Relaxed point defects in Be4Cu3Ag (P4/mmm)

Each is one defect in a periodic cell, named by the atoms that it adds and removes. Nearby atoms may have rearranged, and its site needn't be the most stable one. Unless it was free, the lattice is the bulk crystal's, which may come from another functional.

One Cu vacancy (Ag12Be48Cu35), relaxed in r2SCAN:
95
Lattice="5.479 -8.2186 0 5.479 8.2186 0 8.2186 2.7395 11.0291" pbc="T T T"
Cu 4.126 -4.116 0.03
Cu 4.096 -1.366 0.019
Cu 6.829 -1.393 0.019
Cu 9.642 -1.309 0.003
Cu 9.647 1.317 0.042
Cu 4.063 1.414 0.044
Cu 4.051 4.041 0.014
Cu 6.885 4.128 0.01
Cu 6.902 -4.128 0.053
Cu 1.313 -1.357 0.059
Be 5.527 -5.52 1.272
Be 8.294 -2.666 1.318
Be 2.699 0.039 1.265
Be 5.481 -0.02 1.329
Be 8.167 -0.007 1.313
Be 5.529 2.752 1.314
Be 8.225 2.754 1.331
Be 5.409 5.394 1.318
Be 5.385 -2.699 1.384
Be 8.318 5.433 1.386
Be 7.843 -5.842 1.657
Be 11.347 0.371 1.662
Cu 9.482 -4.231 2.537
Cu 9.701 -1.247 2.524
Cu 6.848 -4.007 2.619
Cu 6.868 -1.407 2.597
Cu 4.176 1.365 2.62
Cu 6.85 1.372 2.597
Cu 9.528 1.37 2.617
Cu 6.837 4.143 2.597
Cu 6.856 6.743 2.622
Cu 3.956 -1.191 2.693
Cu 9.748 3.925 2.701
Be 13.16 0.516 3.395
Be 11.503 2.217 3.398
Be 10.852 -2.789 3.793
Be 8.331 -2.686 3.793
Be 5.388 -2.625 3.801
Be 5.566 -0.02 3.838
Be 8.222 -0.029 3.832
Be 5.48 2.767 3.836
Be 8.138 2.758 3.845
Be 8.314 5.36 3.801
Be 8.207 -5.508 3.857
Be 10.977 0.02 3.856
Ag 12.384 -1.357 5.406
Ag 9.61 1.408 5.438
Ag 12.268 4.086 5.393
Ag 9.55 -4.114 5.528
Ag 6.87 -1.398 5.505
Ag 9.626 -1.359 5.529
Ag 4.101 1.342 5.457
Ag 6.854 1.366 5.525
Ag 6.825 4.132 5.511
Ag 9.605 6.851 5.521
Ag 12.334 1.365 5.614
Ag 9.566 4.122 5.555
Be 10.943 -5.501 7.189
Be 10.975 -2.722 7.19
Be 8.236 0.002 7.179
Be 10.958 -0.012 7.192
Be 13.707 -0.016 7.226
Be 8.212 2.714 7.177
Be 10.962 2.743 7.214
Be 13.707 2.741 7.192
Be 8.174 5.518 7.189
Be 11.013 5.468 7.18
Be 13.678 5.478 7.192
Be 10.949 8.233 7.186
Cu 12.318 -4.114 8.417
Cu 9.597 -1.376 8.443
Cu 6.854 1.353 8.439
Cu 9.587 1.359 8.432
Cu 12.331 1.366 8.424
Cu 9.583 4.127 8.386
Cu 12.35 4.095 8.45
Cu 15.064 4.114 8.431
Cu 9.599 6.836 8.42
Cu 12.329 6.87 8.431
Cu 12.316 -1.358 8.458
Cu 15.07 1.372 8.457
Be 8.234 2.749 9.644
Be 10.961 5.472 9.649
Be 10.982 -2.763 9.74
Be 13.689 -2.72 9.714
Be 10.959 0.027 9.737
Be 13.709 -0.023 9.731
Be 16.443 0.002 9.737
Be 10.952 2.721 9.715
Be 13.685 2.741 9.746
Be 16.443 2.744 9.729
Be 13.692 5.491 9.727
Be 13.69 8.197 9.747
Cu 9.591 4.113 10.923
Cu 15.064 4.111 11.027
